Relaxed structures: F-43m AlAs(110) on Fm-3m Ba2MgWO6(110)

2 cells of AlAs(110) on 1 of Ba2MgWO6(110), with [001] along [1-10]; the film is strained by +0.8% and +0.8% in the plane and −0.4% along its normal. The learned potential PET-MAD placed the film on the substrate, for up to three pairs of terminations. DFT then relaxed up to 6 Å on each side of the interface, with the rest of the substrate held and the rest of the film rigid, and the same atoms of each slab alone.

The interface (18 Al, 18 As, 14 Ba, 7 Mg, 42 O and 7 W atoms), relaxed in r2SCAN+rVV10:
106
Lattice="5.7104 0 0 0 8.0757 0 0 0 51.2" pbc="T T F"
O 1.409 4.038 6.688
O 4.299 4.038 6.688
W 5.709 4.04 7.791
O 5.707 2.029 7.937
O 5.709 6.047 7.935
Ba 2.855 2.199 7.973
Ba 2.856 5.879 7.975
Mg 5.709 0.002 8.264
O 1.367 4.038 9.345
O 4.342 4.039 9.343
O 1.541 8.074 9.414
O 4.168 8.073 9.413
W 2.856 0.001 10.845
O 2.855 1.92 10.825
Ba 0.001 2.101 10.785
Mg 2.855 4.038 10.801
Ba 0 5.977 10.787
O 2.853 6.156 10.828
O 1.49 0 12.182
O 4.22 0 12.182
O 1.365 4.038 12.308
O 4.346 4.038 12.308
Mg 0 0 13.672
Ba 2.855 2.019 13.672
O 0 2.108 13.672
W 0 4.038 13.672
O 0 5.968 13.672
Ba 2.855 6.057 13.672
O 1.365 4.038 15.037
O 4.346 4.038 15.037
O 1.49 0 15.163
O 4.22 0 15.163
W 2.855 0 16.528
O 2.855 1.93 16.528
Ba 0 2.019 16.528
Mg 2.855 4.038 16.528
Ba 0 6.057 16.528
O 2.855 6.146 16.528
O 1.49 0 17.892
O 4.22 0 17.892
O 1.365 4.038 18.018
O 4.346 4.038 18.018
Mg 0 0 19.383
Ba 2.855 2.019 19.383
O 0 2.108 19.383
W 0 4.038 19.383
O 0 5.968 19.383
Ba 2.855 6.057 19.383
O 1.365 4.038 20.748
O 4.346 4.038 20.748
O 1.476 0 20.907
O 4.221 0 20.894
W 2.856 0.001 22.226
O 2.85 1.92 22.227
O 2.85 6.156 22.227
Ba 5.7 2.083 22.271
Mg 2.848 4.038 22.269
Ba 5.7 5.994 22.271
O 4.198 0.001 23.642
O 1.548 0.001 23.667
O 1.301 4.038 23.664
O 4.281 4.038 23.79
Mg 0.018 0.001 24.858
Ba 2.88 2.116 25.096
O 5.69 2.062 25.084
Ba 2.88 5.961 25.095
O 5.69 6.015 25.082
W 0.056 4.039 25.205
O 1.488 4.04 26.253
O 4.457 4.04 26.583
As 2.569 1.948 28.313
Al 3.897 4.044 28.29
As 2.57 6.141 28.311
Al 3.753 0.007 29.004
As 5.49 4.046 30.237
Al 1.246 6.021 30.35
Al 1.245 2.071 30.351
As 5.617 0.008 30.481
Al 4.132 4.047 32.325
Al 4.072 0.009 32.411
As 2.676 2.049 32.363
As 2.676 6.044 32.363
As 5.54 0.008 34.362
Al 1.247 2.027 34.362
As 5.54 4.046 34.362
Al 1.247 6.064 34.362
Al 4.102 0.008 36.358
As 2.684 2.027 36.358
Al 4.102 4.045 36.358
As 2.684 6.065 36.358
As 5.54 0.008 38.354
Al 1.247 2.027 38.354
As 5.54 4.046 38.354
Al 1.247 6.064 38.354
Al 4.087 0.01 40.329
Al 4.087 4.048 40.329
As 2.657 2.029 40.366
As 2.657 6.067 40.366
As 5.55 0.005 42.325
As 5.55 4.043 42.325
Al 1.261 2.024 42.431
Al 1.261 6.062 42.431
Al 3.676 0.008 43.863
Al 3.676 4.046 43.863
As 2.525 2.024 44.537
As 2.525 6.062 44.537

The strained slab of F-43m AlAs(110) alone (18 Al and 18 As atoms), relaxed in r2SCAN+rVV10:
36
Lattice="5.7104 0 0 0 8.0757 0 0 0 30.24" pbc="T T F"
As 2.493 2.026 6.943
As 2.493 6.064 6.943
Al 3.645 0.01 7.616
Al 3.645 4.048 7.615
Al 1.232 2.025 9.048
Al 1.232 6.063 9.048
As 5.521 0.007 9.152
As 5.521 4.045 9.151
Al 4.063 0.011 11.148
As 2.633 2.03 11.112
Al 4.063 4.049 11.148
As 2.633 6.068 11.112
As 5.512 0.01 13.122
Al 1.22 2.028 13.123
As 5.512 4.048 13.122
Al 1.22 6.066 13.123
Al 4.075 0.009 15.119
As 2.657 2.029 15.118
Al 4.075 4.047 15.119
As 2.657 6.066 15.118
As 5.512 0.01 17.114
Al 1.22 2.028 17.115
As 5.512 4.048 17.114
Al 1.22 6.066 17.115
Al 4.06 0.011 19.089
As 2.629 2.03 19.127
Al 4.06 4.049 19.089
As 2.629 6.068 19.127
As 5.523 0.007 21.085
As 5.523 4.045 21.085
Al 1.233 2.026 21.192
Al 1.233 6.064 21.192
Al 3.648 0.01 22.624
Al 3.648 4.048 22.624
As 2.497 2.026 23.297
As 2.497 6.064 23.297
